Relaxed surfaces of Sr2IrO4 (I41/acd)

Miller indices refer to the conventional cell with roughly a = 5.5 Å, c = 25.8 Å. A slab's termination, or an adsorbate's site, needn't be the most stable one. Unless it was free, the lattice is the bulk crystal's, which may come from another functional.

A (001) slab with OH added as an adsorbate (HIr4O17Sr8), relaxed in RPBE with the first 18 atoms held:
30
Lattice="5.5643 0 0 0 5.5643 0 0 0 26.2012" pbc="T T F"
O 0 1.391 6.452
O 2.782 4.173 6.452
Sr 2.782 1.391 6.601
Sr 0 4.173 6.601
O 1.738 0.347 8.528
Ir 0 1.391 8.529
O 3.826 2.435 8.528
O 1.044 3.129 8.528
Ir 2.782 4.173 8.529
O 4.52 5.217 8.528
Sr 2.782 1.391 10.52
Sr 0 4.173 10.52
O 0 1.391 10.644
O 2.782 4.173 10.644
O 2.782 1.391 13.057
O 0 4.173 13.057
Sr 0 1.391 13.181
Sr 2.782 4.173 13.181
O 4.514 0.336 15.051
Ir 2.786 1.351 15.175
O 3.8 3.112 15.165
Ir 5.528 4.171 15.181
O 1.727 5.187 15.185
O 1.039 2.427 15.274
O 2.908 1.284 17.128
O 5.428 4.296 17.138
Sr 0.004 1.361 17.359
Sr 2.589 3.937 17.362
O 1.322 2.608 19.08
H 0.865 3.073 19.797

A (001) slab with OH added as an adsorbate (HIr4O17Sr8), relaxed in RPBE with the first 18 atoms held:
30
Lattice="5.5643 0 0 0 5.5643 0 0 0 26.2012" pbc="T T F"
O 0 1.391 6.452
O 2.782 4.173 6.452
Sr 2.782 1.391 6.601
Sr 0 4.173 6.601
O 1.738 0.347 8.528
Ir 0 1.391 8.529
O 3.826 2.435 8.528
O 1.044 3.129 8.528
Ir 2.782 4.173 8.529
O 4.52 5.217 8.528
Sr 2.782 1.391 10.52
Sr 0 4.173 10.52
O 0 1.391 10.644
O 2.782 4.173 10.644
O 2.782 1.391 13.057
O 0 4.173 13.057
Sr 0 1.391 13.181
Sr 2.782 4.173 13.181
O 4.515 0.342 15.159
Ir 2.782 1.391 15.181
O 1.049 2.44 15.159
O 3.814 3.142 15.176
Ir 0 4.173 15.181
O 1.751 5.205 15.176
O 2.782 1.391 17.153
O 0 4.173 17.153
Sr 2.782 4.173 17.273
Sr 0 1.391 17.431
O 0 1.391 19.648
H 0 1.391 20.612

A (001) slab with N added as an adsorbate (Ir4NO16Sr8), relaxed in RPBE with the first 18 atoms held:
29
Lattice="5.5643 0 0 0 5.5643 0 0 0 26.2012" pbc="T T F"
O 0 1.391 6.452
O 2.782 4.173 6.452
Sr 2.782 1.391 6.601
Sr 0 4.173 6.601
O 1.738 0.347 8.528
Ir 0 1.391 8.529
O 3.826 2.435 8.528
O 1.044 3.129 8.528
Ir 2.782 4.173 8.529
O 4.52 5.217 8.528
Sr 2.782 1.391 10.52
Sr 0 4.173 10.52
O 0 1.391 10.644
O 2.782 4.173 10.644
O 2.782 1.391 13.057
O 0 4.173 13.057
Sr 0 1.391 13.181
Sr 2.782 4.173 13.181
O 1.066 2.414 15.108
O 3.82 3.131 15.1
Ir 0.01 4.141 15.14
Ir 2.819 1.392 15.18
O 4.559 0.34 15.253
O 1.761 5.211 15.292
Sr 0.226 1.352 17.178
O 2.839 1.49 17.207
O 5.431 3.895 17.18
Sr 2.899 4.2 17.209
N 0.464 4.564 18.216
